Relaxed crystal structures

K12WO6 (R-3), relaxed in r2SCAN:
{"group": "R-3", "cell": {"a": 15.229, "c": 10.334}, "sites": [["W", "3a", 0, 0, 0], ["K", "18f", 0.2596, 0.1972, -0.0053], ["K", "18f", 0.104, 0.1535, 0.2856], ["O", "18f", 0.1184, 0.0376, 0.109]]}

Na12HfO6 (R-3), relaxed in r2SCAN:
{"group": "R-3", "cell": {"a": 11.905, "c": 8.737}, "sites": [["Hf", "3a", 0, 0, 0], ["Na", "18f", 0.3105, 0.2209, 0.0184], ["Na", "18f", 0.1209, 0.1685, 0.2979], ["O", "18f", 0.1648, 0.0416, 0.1405]]}

Rb12Ba6O (R-3), relaxed in r2SCAN:
{"group": "R-3", "cell": {"a": 21.051, "c": 11.959}, "sites": [["O", "3a", 0, 0, 0], ["Ba", "18f", 0.8808, 0.9019, 0.1306], ["Rb", "18f", 0.7559, 0.0408, 0.1532], ["Rb", "18f", 0.2492, 0.1038, 0.5073]]}

MgSn6O12 (R-3), relaxed in r2SCAN:
{"group": "R-3", "cell": {"a": 9.239, "c": 9.59}, "sites": [["Mg", "3a", 0, 0, 0], ["Sn", "18f", 0.0428, 0.7863, 0.6799], ["O", "18f", 0.0238, 0.8128, 0.8937], ["O", "18f", 0.0297, 0.8264, 0.3765]]}

K6Na6WO6 (R-3), relaxed in r2SCAN:
{"group": "R-3", "cell": {"a": 13.471, "c": 9.095}, "sites": [["W", "3a", 0, 0, 0], ["K", "18f", 0.301, 0.2134, -0.0048], ["Na", "18f", 0.1017, 0.1519, 0.2973], ["O", "18f", 0.1333, 0.0408, 0.125]]}

Rb12WO6 (R-3), relaxed in r2SCAN:
{"group": "R-3", "cell": {"a": 16.34, "c": 10.867}, "sites": [["W", "3a", 0, 0, 0], ["Rb", "18f", 0.2515, 0.1936, -0.0047], ["Rb", "18f", 0.1019, 0.1497, 0.2826], ["O", "18f", 0.1105, 0.0353, 0.1038]]}

Rb6K6WO6 (R-3), relaxed in r2SCAN:
{"group": "R-3", "cell": {"a": 15.806, "c": 10.829}, "sites": [["W", "3a", 0, 0, 0], ["K", "18f", 0.2478, 0.1938, -0.0031], ["Rb", "18f", 0.1042, 0.1558, 0.2834], ["O", "18f", 0.1145, 0.0377, 0.1038]]}

K12TaO6 (R-3), relaxed in r2SCAN:
{"group": "R-3", "cell": {"a": 14.905, "c": 10.48}, "sites": [["Ta", "3a", 0, 0, 0], ["K", "18f", 0.2638, 0.1995, -0.0031], ["K", "18f", 0.1039, 0.1545, 0.2797], ["O", "18f", 0.126, 0.0399, 0.1118]]}

K12MoO6 (R-3), relaxed in r2SCAN:
{"group": "R-3", "cell": {"a": 15.2, "c": 10.318}, "sites": [["Mo", "3a", 0, 0, 0], ["K", "18f", 0.2596, 0.197, -0.0052], ["K", "18f", 0.104, 0.1534, 0.2853], ["O", "18f", 0.1187, 0.0377, 0.1092]]}

K12WO6 (P-3), relaxed in r2SCAN:
{"group": "P-3", "cell": {"a": 6.461, "c": 18.633}, "sites": [["W", "1a", 0, 0, 0], ["O", "6g", 0.2478, -0.0001, 0.0608], ["K", "2d", "1/3", "2/3", 0.0001], ["K", "6g", 0.6549, 0.0002, 0.144], ["K", "2c", 0, 0, 0.3552], ["K", "2d", "1/3", "2/3", 0.4382]]}

K12WO6 (Im-3m), relaxed in r2SCAN:
{"group": "Im-3m", "cell": {"a": 11.86}, "sites": [["W", "2a", 0, 0, 0], ["O", "12e", 0.1645, 0, 0], ["K", "24h", 0, 0.2131, 0.2131]]}

K12WO6 (P21/c), relaxed in r2SCAN:
{"group": "P2_1/a", "cell": {"a": 6.48, "b": 11.195, "c": 17.994, "beta": 89.5}, "sites": [["W", "2a", 0, 0, 0], ["O", "4e", 0.2454, 0.001, 0.0631], ["O", "4e", 0.8745, 0.1252, 0.0623], ["O", "4e", 0.8747, 0.8779, 0.0634], ["K", "4e", 0.0021, 0.3324, -0.0044], ["K", "4e", 0.6497, 0.0015, 0.1479], ["K", "4e", 0.1747, 0.1788, 0.1442], ["K", "4e", 0.1523, 0.8407, 0.1572], ["K", "4e", 0.0011, 0.1246, 0.388], ["K", "4e", 0.0037, 0.6255, 0.3929]]}
